Relaxed structures: Pnma CaTiO3(001) on Pnma GdAlO3(001)

1 cell of CaTiO3(001) on 1 of GdAlO3(001), with [100] along [100]; the film is strained by −2.9% and −3.0% in the plane and +2.2% along its normal. The learned potential PET-MAD placed the film on the substrate, for up to three pairs of terminations. DFT then relaxed up to 6 Å on each side of the interface, with the rest of the substrate held and the rest of the film rigid, and the same atoms of each slab alone.

The interface (14 Al, 14 Ca, 14 Gd, 84 O and 14 Ti atoms), relaxed in r2SCAN+rVV10:
140
Lattice="5.2782 0 0 0 7.4027 0 0 0 50.4" pbc="T T F"
O 1.695 0.127 6.975
O 1.694 3.576 6.974
O 5.275 5.552 7.518
Gd 2.723 1.854 7.809
Gd 2.411 5.554 7.775
Al 0.14 3.751 7.944
Al 0.14 7.353 7.945
O 5.061 1.851 8.021
O 3.755 3.978 8.904
O 3.757 7.125 8.907
O 1.065 3.982 9.492
O 1.066 7.119 9.491
O 2.49 1.85 10.023
Gd 4.994 5.552 10.384
Al 2.64 0.002 10.451
Gd 0.226 1.851 10.52
Al 2.64 3.698 10.452
O 2.766 5.551 10.876
O 4.163 0.331 11.541
O 4.163 3.369 11.541
O 1.548 0.32 11.985
O 1.548 3.381 11.985
O 0.082 5.552 12.649
Al 0 0 13.046
Gd 2.854 1.851 12.996
Al 0 3.701 13.046
Gd 2.424 5.552 13.096
O 5.196 1.851 13.443
O 3.769 4.001 14.164
O 3.769 7.103 14.164
O 1.13 4.001 14.535
O 1.13 7.103 14.535
O 2.557 1.851 15.256
Gd 5.063 5.552 15.604
Al 2.639 0 15.653
Gd 0.215 1.851 15.703
Al 2.639 3.701 15.653
O 2.721 5.552 16.05
O 4.148 0.3 16.771
O 4.148 3.401 16.771
O 1.509 0.3 17.142
O 1.509 3.401 17.142
O 0.082 5.552 17.864
Gd 2.854 1.851 18.211
Al 0 0 18.26
Al 0 3.701 18.26
Gd 2.424 5.552 18.31
O 5.196 1.851 18.657
O 3.766 3.997 19.372
O 3.766 7.107 19.372
O 1.129 3.995 19.75
O 1.129 7.109 19.75
O 2.561 1.851 20.487
Gd 5.06 5.552 20.815
Gd 0.223 1.851 20.931
Al 2.642 3.705 20.86
Al 2.642 7.399 20.86
O 2.718 5.552 21.244
O 4.153 0.284 21.977
O 4.153 3.418 21.976
O 1.525 0.282 22.366
O 1.525 3.42 22.366
O 0.082 5.552 23.064
Gd 2.879 1.851 23.392
Al 0.005 3.703 23.485
Gd 2.42 5.552 23.498
Al 0.005 7.401 23.485
O 5.196 1.851 23.831
O 3.766 3.989 24.593
O 3.766 7.114 24.593
O 1.131 4.031 24.969
O 1.131 7.073 24.969
O 2.54 1.851 25.658
Ca 0.141 1.851 26.125
Ca 5.087 5.552 26.098
Ti 2.613 3.703 26.157
Ti 2.613 7.401 26.157
O 2.725 5.552 26.591
O 4.134 0.333 27.327
O 4.133 3.368 27.327
O 1.503 0.326 27.7
O 1.502 3.376 27.699
O 0.076 5.552 28.406
Ti 5.257 0.002 28.87
Ca 2.797 1.851 28.863
Ti 5.257 3.7 28.87
Ca 2.447 5.552 28.906
O 5.184 1.851 29.338
O 3.754 4.02 30.048
O 3.754 7.084 30.048
O 1.115 4.019 30.431
O 1.115 7.085 30.431
O 2.542 1.851 31.161
Ti 2.626 0 31.607
Ca 0.162 1.85 31.626
Ti 2.626 3.701 31.608
Ca 5.089 5.552 31.588
O 2.709 5.552 32.053
O 4.145 0.304 32.779
O 4.146 3.397 32.778
O 1.507 0.304 33.178
O 1.506 3.397 33.178
O 0.07 5.552 33.902
Ca 2.801 1.851 34.33
Ti 5.265 3.701 34.349
Ti 5.265 7.402 34.348
Ca 2.45 5.552 34.368
O 5.181 1.85 34.794
O 3.745 4.006 35.519
O 3.744 7.098 35.52
O 1.106 4.005 35.919
O 1.105 7.098 35.919
O 2.542 1.851 36.644
Ti 2.626 0 37.09
Ca 0.162 1.85 37.109
Ti 2.626 3.701 37.09
Ca 5.089 5.552 37.071
O 2.709 5.552 37.536
O 4.145 0.304 38.262
O 4.146 3.397 38.26
O 1.502 0.322 38.654
O 1.503 3.379 38.655
O 0.069 5.552 39.4
Ca 2.811 1.849 39.818
Ca 2.482 5.553 39.805
Ti 0.056 0.002 39.852
Ti 0.056 3.698 39.852
O 5.114 1.851 40.272
O 3.682 3.971 40.949
O 3.684 7.131 40.951
O 1.106 3.923 41.384
O 1.108 7.186 41.382
Ca 0.16 1.854 42.547
O 2.45 1.853 42.613
Ti 2.89 3.762 42.575
Ti 2.891 7.346 42.577
Ca 0.135 5.556 42.734
O 2.41 5.555 43.125
O 4.386 0.064 43.502
O 4.385 3.643 43.501

The strained slab of Pnma CaTiO3(001) alone (14 Ca, 42 O and 14 Ti atoms), relaxed in r2SCAN+rVV10:
70
Lattice="5.2782 0 0 0 7.4027 0 0 0 32" pbc="T T F"
O 0.882 3.759 6.848
O 0.882 7.341 6.848
O 2.87 1.849 7.226
Ca 5.137 1.849 7.623
Ti 2.377 0.061 7.77
Ti 2.377 3.637 7.769
Ca 5.106 5.55 7.804
O 2.804 5.55 7.754
O 4.158 0.208 8.962
O 4.158 3.49 8.962
O 1.582 0.283 9.395
O 1.582 3.414 9.395
O 0.169 5.55 10.071
Ca 2.799 1.849 10.538
Ti 5.216 3.705 10.502
Ca 2.467 5.55 10.511
Ti 5.216 7.396 10.501
O 5.195 1.849 10.944
O 3.763 4.027 11.686
O 3.764 7.073 11.687
O 1.124 4.003 12.091
O 1.124 7.097 12.091
O 2.54 1.849 12.81
Ca 5.087 5.55 13.237
Ca 0.16 1.848 13.275
Ti 2.624 3.699 13.256
Ti 2.624 7.4 13.256
O 2.707 5.55 13.702
O 4.143 0.302 14.428
O 4.144 3.395 14.426
O 1.505 0.302 14.827
O 1.504 3.395 14.826
O 0.068 5.55 15.551
Ca 2.799 1.849 15.978
Ti 5.263 3.699 15.998
Ca 2.448 5.55 16.016
Ti 5.263 7.4 15.997
O 5.179 1.848 16.443
O 3.744 4.004 17.168
O 3.742 7.096 17.168
O 1.104 4.003 17.568
O 1.103 7.096 17.568
O 2.54 1.849 18.292
Ti 2.624 3.699 18.739
Ca 5.087 5.55 18.719
Ti 2.624 7.4 18.738
Ca 0.16 1.848 18.758
O 2.707 5.55 19.184
O 4.143 0.302 19.91
O 4.144 3.395 19.909
O 1.5 0.32 20.303
O 1.5 3.377 20.303
O 0.067 5.55 21.049
Ti 0.054 0 21.5
Ca 2.809 1.847 21.466
Ti 0.054 3.696 21.5
Ca 2.48 5.551 21.454
O 5.112 1.849 21.92
O 3.68 3.969 22.597
O 3.682 7.129 22.6
O 1.104 3.921 23.033
O 1.106 7.184 23.031
Ca 0.158 1.852 24.195
Ti 2.888 3.76 24.224
Ti 2.889 7.344 24.226
O 2.448 1.851 24.261
Ca 0.133 5.553 24.383
O 2.408 5.553 24.774
O 4.383 3.641 25.15
O 4.384 0.062 25.151

The interface (14 Al, 14 Ca, 14 Gd, 84 O and 14 Ti atoms), relaxed in r2SCAN+rVV10:
140
Lattice="5.2782 0 0 0 7.4027 0 0 0 50.4" pbc="T T F"
O 3.378 0.113 6.898
O 1.691 3.63 6.969
O 0.135 5.649 7.488
Gd 2.456 5.678 7.807
Gd 2.731 1.985 7.866
Al 4.938 7.352 7.928
Al 0.186 3.82 7.96
O 5.171 1.842 8.092
O 3.771 4.01 8.847
O 3.861 6.978 9.283
O 1.198 7.168 9.274
O 1.074 3.962 9.54
O 2.558 1.867 10.095
Gd 0.225 1.841 10.537
Al 2.645 3.71 10.53
Gd 5.085 5.562 10.489
Al 2.641 7.399 10.537
O 2.719 5.529 10.98
O 4.194 3.397 11.577
O 4.126 0.362 11.689
O 1.488 0.312 11.981
O 1.554 3.372 12.058
O 0.082 5.552 12.726
Al 0 0 13.123
Gd 2.854 1.851 13.073
Al 0 3.701 13.123
Gd 2.424 5.552 13.172
O 5.196 1.851 13.52
O 3.769 4.001 14.241
O 3.769 7.103 14.241
O 1.13 4.001 14.612
O 1.13 7.103 14.612
O 2.557 1.851 15.333
Al 2.639 0 15.73
Al 2.639 3.701 15.73
Gd 5.063 5.552 15.68
Gd 0.215 1.851 15.78
O 2.721 5.552 16.127
O 4.148 0.3 16.848
O 4.148 3.401 16.848
O 1.509 0.3 17.219
O 1.509 3.401 17.219
O 0.082 5.552 17.94
Al 0 0 18.337
Gd 2.854 1.851 18.287
Al 0 3.701 18.337
Gd 2.424 5.552 18.387
O 5.196 1.851 18.734
O 3.766 3.997 19.448
O 3.766 7.107 19.449
O 1.129 3.995 19.827
O 1.129 7.109 19.827
O 2.561 1.851 20.564
Al 2.641 3.705 20.937
Gd 5.06 5.552 20.892
Al 2.642 7.399 20.937
Gd 0.223 1.851 21.007
O 2.718 5.552 21.32
O 4.153 0.284 22.053
O 4.153 3.418 22.053
O 1.525 0.282 22.443
O 1.525 3.42 22.443
O 0.082 5.553 23.141
Gd 2.879 1.851 23.469
Al 0.005 3.703 23.562
Gd 2.42 5.552 23.575
Al 0.005 7.402 23.562
O 5.196 1.851 23.908
O 3.766 3.99 24.669
O 3.766 7.115 24.669
O 1.131 4.031 25.045
O 1.131 7.073 25.045
O 2.54 1.851 25.735
Ca 0.141 1.851 26.201
Ti 2.613 3.703 26.233
Ca 5.087 5.552 26.174
Ti 2.613 7.402 26.233
O 2.724 5.552 26.668
O 4.133 0.334 27.404
O 4.134 3.369 27.403
O 1.503 0.326 27.776
O 1.503 3.376 27.776
O 0.077 5.552 28.482
Ti 5.257 0.002 28.946
Ca 2.797 1.851 28.939
Ti 5.257 3.7 28.946
Ca 2.447 5.552 28.983
O 5.184 1.851 29.415
O 3.754 4.02 30.124
O 3.754 7.084 30.125
O 1.115 4.019 30.508
O 1.115 7.086 30.508
O 2.542 1.851 31.238
Ti 2.626 0 31.684
Ca 0.161 1.851 31.703
Ti 2.626 3.702 31.684
Ca 5.089 5.552 31.665
O 2.709 5.552 32.13
O 4.145 0.304 32.856
O 4.145 3.398 32.854
O 1.507 0.304 33.255
O 1.506 3.397 33.254
O 0.07 5.552 33.979
Ti 5.265 0 34.425
Ca 2.801 1.851 34.406
Ti 5.265 3.702 34.425
Ca 2.45 5.553 34.444
O 5.181 1.851 34.871
O 3.745 4.006 35.596
O 3.744 7.099 35.596
O 1.105 4.006 35.996
O 1.105 7.099 35.996
O 2.542 1.851 36.72
Ca 5.089 5.552 37.147
Ti 2.626 0 37.166
Ca 0.161 1.851 37.185
Ti 2.626 3.702 37.167
O 2.709 5.552 37.612
O 4.145 0.304 38.338
O 4.145 3.398 38.337
O 1.502 0.323 38.731
O 1.502 3.38 38.731
O 0.069 5.553 39.477
Ti 0.056 0.002 39.928
Ca 2.811 1.85 39.894
Ti 0.056 3.699 39.928
Ca 2.482 5.553 39.882
O 5.114 1.851 40.348
O 3.682 3.972 41.025
O 3.684 7.131 41.028
O 1.106 3.923 41.461
O 1.107 7.186 41.459
Ca 0.16 1.855 42.623
O 2.45 1.854 42.689
Ti 2.89 3.763 42.652
Ti 2.891 7.347 42.654
Ca 0.134 5.556 42.811
O 2.41 5.556 43.202
O 4.385 0.064 43.579
O 4.385 3.644 43.578
